Relaxed surfaces of AgTa3V2O13 (R-3c)

Miller indices refer to the conventional cell with roughly a = 6.3 Å, c = 40.4 Å. A slab's termination, or an adsorbate's site, needn't be the most stable one. Unless it was free, the lattice is the bulk crystal's, which may come from another functional.

A (0001) slab (2 Ag, 26 O, 6 Ta and 4 V atoms), relaxed in r2SCAN+rVV10 with the first 11 atoms held:
38
Lattice="6.2923 0 0 -3.1461 5.4493 0 0 0 29.7061" pbc="T T F"
O -0.46 2.012 13.42
O 1.633 4.045 13.42
O -1.173 4.842 13.42
V 0 3.633 13.992
O 3.146 1.816 14.135
Ag 0 0 14.853
O 0 3.633 15.572
V 3.146 1.816 15.714
O 4.32 0.608 16.286
O 1.513 1.405 16.286
O 3.606 3.437 16.286
O 0 0 7.422
Ag 0 3.633 8.636
V 0 0 9.005
O -0.564 1.59 9.579
O 2.051 4.166 9.579
O -1.487 5.142 9.579
O 0 3.633 11.276
O 3.896 0.507 11.49
O 1.637 1.822 11.49
O 3.905 3.121 11.49
Ta -0.938 1.812 11.563
Ta 2.046 3.731 11.563
Ta -1.108 5.356 11.563
O 0 0 11.661
O 0 0 17.937
O -0.761 2.324 18.218
O 1.513 3.628 18.218
O -0.753 4.946 18.218
Ta 4.272 0.11 18.267
Ta 1.105 1.695 18.267
Ta 4.061 3.645 18.267
O 3.146 1.816 18.387
O 4.663 0.267 20.13
O 1.046 1.278 20.13
O 3.73 3.905 20.13
V 0 0 20.805
O 0 0 22.369

A (01-12) slab (6 Ag, 78 O, 18 Ta and 12 V atoms), relaxed in r2SCAN+rVV10:
114
Lattice="6.2923 0 0 0 13.8538 0 0 0 31.2989" pbc="T T F"
O 0.776 12.722 7.033
O 2.142 1.712 7.274
O 0.37 9.38 7.264
O 4.689 11.311 7.728
Ag 6.174 0.652 7.854
Ta 0.366 11.214 7.895
O 6.123 6.807 8.138
O 6.261 3.84 8.444
V 6.123 8.311 8.596
V 2.828 2.092 8.666
O 2.126 10.89 8.842
O 4.535 1.716 8.9
O 4.48 8.83 9.089
O 3.077 3.788 9.179
Ta 3.931 10.75 9.36
Ta 5.071 3.587 9.67
O 6.04 11.01 9.75
O 0.967 8.547 9.969
O 1.872 1.651 10.076
Ag 3.133 7.081 10.382
O 3.933 12.398 10.405
O 5.011 5.418 10.532
O 6.197 2.978 11.142
O 3.044 9.905 11.112
Ta 0.967 10.147 11.138
O 1.582 5.052 11.189
Ta 1.99 3.162 11.301
O 1.387 12.016 11.477
O 3.834 3.06 11.698
V 6.251 5.6 11.778
O 5.501 9.871 11.884
V 2.993 12.586 11.873
O 0.061 7.117 12.205
O 2.943 0.26 12.296
O 3.56 7.726 12.675
O 5.73 0.871 12.797
Ta 3.949 9.674 12.941
O 1.487 9.615 12.982
O 1.525 2.722 13.056
Ta 5.291 2.731 13.051
O 5.787 4.649 13.203
O 3.555 11.562 13.247
O 3.06 5.231 13.615
O 6.21 12.195 13.805
V 3.106 6.746 14.073
O 3.799 2.47 14.231
V 6.255 13.732 14.164
O 5.435 9.268 14.343
O 1.481 7.211 14.628
O 1.594 0.344 14.708
Ta 1.037 9.129 14.794
O 3.102 9.332 14.796
O 6.256 2.559 14.85
Ta 1.985 2.261 15.004
O 4.294 6.968 15.387
O 5.119 0.183 15.496
Ag 0 5.498 15.649
Ag 3.146 12.425 15.649
O 1.173 10.813 15.803
O 1.999 4.028 15.912
Ta 4.308 8.735 16.295
O 0.037 8.437 16.449
O 3.19 1.664 16.503
Ta 5.256 1.867 16.505
O 4.699 10.652 16.591
O 4.811 3.785 16.671
O 0.857 1.728 16.956
O 2.494 8.525 17.068
V 0.037 11.118 17.135
V 3.186 4.25 17.226
O 0.082 12.655 17.494
O 3.232 5.765 17.684
O 0.505 6.347 18.096
O 2.737 13.288 18.052
Ta 1.001 8.265 18.248
O 4.767 8.274 18.243
O 4.805 1.381 18.316
Ta 2.343 1.322 18.358
O 0.562 10.125 18.502
O 2.732 3.27 18.624
O 3.35 10.735 19.003
O 6.231 3.878 19.094
O 0.791 1.125 19.415
V 3.3 12.263 19.426
V 0.042 5.396 19.521
O 2.458 7.936 19.6
O 4.905 12.834 19.822
Ta 4.303 7.834 19.998
O 4.711 5.943 20.11
Ta 5.326 0.849 20.161
O 3.249 1.091 20.186
O 0.096 8.018 20.157
O 1.281 5.578 20.767
Ag 3.159 3.915 20.917
O 2.359 12.452 20.894
O 4.421 9.345 21.223
O 5.326 2.449 21.33
O 0.252 13.84 21.549
Ta 1.221 7.409 21.629
Ta 2.361 0.246 21.939
O 3.215 7.208 22.12
O 1.812 2.166 22.21
O 1.758 9.28 22.399
O 4.166 0.106 22.457
V 3.464 8.904 22.633
V 0.169 2.685 22.703
O 0.031 7.156 22.855
O 0.17 4.189 23.161
Ag 0.119 10.344 23.445
Ta 5.926 13.635 23.404
O 1.604 13.538 23.571
O 5.923 1.616 24.034
O 4.15 9.284 24.024
O 5.517 12.128 24.266

A (10-14) slab (6 Ag, 78 O, 18 Ta and 12 V atoms), relaxed in r2SCAN+rVV10 with the first 70 atoms held:
114
Lattice="6.2923 0 0 0 15.2158 0 0 0 31.5458" pbc="T T F"
O 5.832 2.22 12.069
O 3.899 4.427 12.131
O 0.46 9.828 12.069
O 2.393 12.035 12.131
O 3.146 1.499 12.238
O 1.973 6.639 12.203
O 3.146 9.107 12.238
O 4.32 14.247 12.203
O 0 4.836 12.492
O 0 12.443 12.492
Ta 2.039 4.72 12.67
Ta 4.253 12.328 12.67
O 4.78 7.019 12.903
O 1.513 14.627 12.903
V 3.146 0.111 12.992
V 3.146 7.719 12.992
V 0 2.491 13.766
V 0 10.099 13.766
O 1.633 3.19 13.854
O 4.659 10.798 13.854
Ta 5.185 5.49 14.088
Ta 1.107 13.098 14.088
O 3.146 5.374 14.266
O 3.146 12.982 14.266
O 0 1.103 14.52
O 0 8.711 14.52
O 5.119 3.571 14.555
O 0.753 5.783 14.627
O 1.173 11.179 14.555
O 5.539 13.391 14.627
O 3.606 0.382 14.689
O 2.686 7.99 14.689
Ag 3.146 2.602 15.773
Ta 2.215 6.406 15.773
O 4.787 6.406 15.773
Ag 3.146 10.21 15.773
O 1.506 14.014 15.773
Ta 4.078 14.014 15.773
O 2.686 4.822 16.857
O 0.753 7.029 16.919
O 3.606 12.43 16.857
O 5.539 14.637 16.919
O 1.173 1.633 16.991
O 0 4.101 17.026
O 5.119 9.241 16.991
O 0 11.709 17.026
O 3.146 7.438 17.28
O 3.146 15.046 17.28
Ta 5.185 7.322 17.458
Ta 1.107 14.93 17.458
O 4.659 2.014 17.691
O 1.633 9.622 17.691
V 0 2.713 17.78
V 0 10.321 17.78
V 3.146 5.094 18.554
O 4.78 5.793 18.642
V 3.146 12.701 18.554
O 1.513 13.4 18.642
Ta 4.253 0.484 18.876
Ta 2.039 8.092 18.876
O 0 0.369 19.054
O 0 7.977 19.054
O 3.146 3.705 19.308
O 1.973 6.173 19.343
O 3.146 11.313 19.308
O 4.32 13.781 19.343
O 2.393 0.778 19.415
O 3.899 8.385 19.415
O 0.46 2.984 19.477
O 5.832 10.592 19.477
O 5.398 3.978 6.987
O 0.894 11.586 6.987
O 1.793 3.812 7.948
O 4.499 11.42 7.948
V 0.056 4.006 8.249
V 6.237 11.614 8.249
O 2.395 0.992 9.282
O 3.897 8.6 9.282
O 0.039 2.627 9.361
O 6.253 10.235 9.361
Ta 2.244 2.753 9.512
Ta 4.049 10.361 9.512
O 5.987 5.138 9.616
O 0.305 12.746 9.616
Ag 4.932 6.908 9.666
Ag 1.36 14.515 9.666
O 3.976 3.336 9.841
O 2.317 10.944 9.841
Ta 5.449 3.755 11.021
Ta 0.843 11.363 11.021
O 1.548 3.691 11.062
O 4.744 11.298 11.062
Ta 0.843 1.449 20.525
O 4.744 1.514 20.484
O 1.548 9.122 20.484
Ta 5.449 9.057 20.525
O 2.317 1.868 21.705
O 3.976 9.476 21.705
O 0.305 0.066 21.929
Ag 4.932 5.905 21.88
O 5.987 7.674 21.929
Ag 1.36 13.512 21.88
Ta 4.049 2.451 22.034
Ta 2.244 10.059 22.034
O 6.253 2.577 22.184
O 0.039 10.185 22.184
O 3.897 4.212 22.264
O 2.395 11.82 22.264
V 6.237 1.198 23.297
V 0.056 8.806 23.297
O 4.499 1.392 23.598
O 1.793 9 23.598
O 0.894 1.226 24.559
O 5.398 8.834 24.559

A (10-14) slab (10 Ag, 130 O, 30 Ta and 20 V atoms), relaxed in r2SCAN+rVV10 with the first 70 atoms held:
190
Lattice="6.2923 0 0 0 15.2158 0 0 0 41.1216" pbc="T T F"
O 2.686 4.822 16.857
O 0.753 7.029 16.919
O 3.606 12.43 16.857
O 5.539 14.637 16.919
O 1.173 1.633 16.991
O 0 4.101 17.026
O 5.119 9.241 16.991
O 0 11.709 17.026
O 3.146 7.438 17.28
O 3.146 15.046 17.28
Ta 5.185 7.322 17.458
Ta 1.107 14.93 17.458
O 4.659 2.014 17.691
O 1.633 9.622 17.691
V 0 2.713 17.78
V 0 10.321 17.78
V 3.146 5.094 18.554
O 4.78 5.793 18.642
V 3.146 12.701 18.554
O 1.513 13.4 18.642
Ta 4.253 0.484 18.876
Ta 2.039 8.092 18.876
O 0 0.369 19.054
O 0 7.977 19.054
O 3.146 3.705 19.308
O 1.973 6.173 19.343
O 3.146 11.313 19.308
O 4.32 13.781 19.343
O 2.393 0.778 19.415
O 3.899 8.385 19.415
O 0.46 2.984 19.477
O 5.832 10.592 19.477
Ta 0.932 1.4 20.561
O 4.652 1.4 20.561
Ag 0 5.204 20.561
O 1.64 9.008 20.561
Ta 5.361 9.008 20.561
Ag 0 12.812 20.561
O 5.832 7.424 21.645
O 0.46 15.032 21.645
O 2.393 2.023 21.706
O 3.899 9.631 21.706
O 4.32 4.235 21.779
O 3.146 6.703 21.814
O 1.973 11.843 21.779
O 3.146 14.311 21.814
O 0 2.432 22.068
O 0 10.04 22.068
Ta 4.253 2.316 22.246
Ta 2.039 9.924 22.246
O 1.513 4.616 22.479
O 4.78 12.224 22.479
V 3.146 5.315 22.568
V 3.146 12.923 22.568
V 0 0.088 23.341
V 0 7.696 23.341
O 4.659 0.787 23.43
O 1.633 8.395 23.43
Ta 1.107 3.087 23.664
Ta 5.185 10.694 23.664
O 3.146 2.971 23.842
O 3.146 10.579 23.842
O 1.173 1.167 24.13
O 0 6.308 24.096
O 5.119 8.775 24.13
O 0 13.915 24.096
O 5.539 3.38 24.203
O 0.753 10.988 24.203
O 3.606 5.586 24.265
O 2.686 13.194 24.265
O 5.952 3.311 7.041
O 0.341 10.919 7.041
O 2.137 3.368 8.354
V 0.41 3.532 8.411
O 4.156 10.976 8.354
V 5.882 11.14 8.411
O 2.531 0.566 9.342
O 3.761 8.174 9.342
Ag 4.878 6.486 9.454
Ag 1.415 14.094 9.454
O 6.093 4.814 9.56
O 0.199 12.422 9.56
O 0.279 2.271 9.675
O 6.013 9.879 9.675
Ta 2.43 2.242 9.975
Ta 3.863 9.85 9.975
O 4.153 2.992 10.088
O 2.139 10.6 10.088
Ta 5.608 3.63 11.119
Ta 0.684 11.238 11.119
O 1.62 3.629 11.249
O 4.673 11.237 11.249
O 2.882 1.443 11.907
O 3.41 9.051 11.907
O 2.204 6.538 12.153
O 4.088 14.146 12.153
O 5.837 2.099 12.28
O 4.034 4.388 12.28
O 0.455 9.707 12.28
O 2.259 11.995 12.28
O 0.074 4.907 12.495
O 6.219 12.515 12.495
Ta 2.095 4.666 12.809
Ta 4.198 12.274 12.809
V 3.057 0.107 12.874
V 3.235 7.715 12.874
O 4.78 6.988 12.971
O 1.513 14.596 12.971
V 0.053 2.355 13.941
V 6.239 9.963 13.941
O 1.67 3.089 13.968
O 4.623 10.696 13.968
Ta 5.195 5.402 14.091
Ta 1.097 13.01 14.091
O 3.195 5.253 14.386
O 3.097 12.861 14.386
O 3.586 0.337 14.554
O 5.205 3.515 14.647
O 0.813 5.723 14.614
O 2.707 7.945 14.554
O 1.087 11.122 14.647
O 5.479 13.331 14.614
O 0.005 0.976 14.709
O 6.287 8.584 14.709
Ag 3.175 2.586 15.828
Ta 2.236 6.415 15.768
O 4.807 6.397 15.77
Ag 3.118 10.194 15.828
O 1.485 14.004 15.77
Ta 4.057 14.023 15.768
Ag 3.175 0.214 25.293
Ag 3.118 7.822 25.293
O 1.485 4.012 25.352
Ta 4.057 3.994 25.354
Ta 2.236 11.602 25.354
O 4.807 11.62 25.352
O 0.005 1.824 26.413
O 6.287 9.432 26.413
O 5.479 4.685 26.508
O 1.087 6.894 26.474
O 0.813 12.293 26.508
O 5.205 14.502 26.474
O 3.586 2.463 26.568
O 2.707 10.071 26.568
O 3.097 5.155 26.736
O 3.195 12.763 26.736
Ta 1.097 5.007 27.031
Ta 5.195 12.615 27.031
V 0.053 0.445 27.18
O 4.623 7.32 27.154
V 6.239 8.053 27.18
O 1.67 14.928 27.154
V 3.057 2.694 28.248
O 1.513 3.42 28.151
V 3.235 10.301 28.248
O 4.78 11.028 28.151
Ta 4.198 5.742 28.312
Ta 2.095 13.35 28.312
O 6.219 5.502 28.626
O 0.074 13.11 28.626
O 5.837 0.701 28.841
O 2.259 6.021 28.842
O 0.455 8.309 28.841
O 4.034 13.629 28.842
O 4.088 3.87 28.968
O 2.204 11.478 28.968
O 2.882 1.357 29.215
O 3.41 8.965 29.215
O 4.673 6.78 29.873
O 1.62 14.388 29.873
Ta 0.684 6.778 30.003
Ta 5.608 14.386 30.003
O 2.139 7.416 31.033
O 4.153 15.024 31.033
Ta 2.43 0.558 31.146
Ta 3.863 8.166 31.146
O 0.279 0.53 31.447
O 6.013 8.138 31.447
O 0.199 5.594 31.562
O 6.093 13.202 31.562
Ag 1.415 3.922 31.667
Ag 4.878 11.53 31.667
O 2.531 2.234 31.78
O 3.761 9.842 31.78
V 5.882 6.876 32.71
V 0.41 14.484 32.71
O 4.156 7.04 32.767
O 2.137 14.648 32.767
O 0.341 7.097 34.081
O 5.952 14.705 34.081
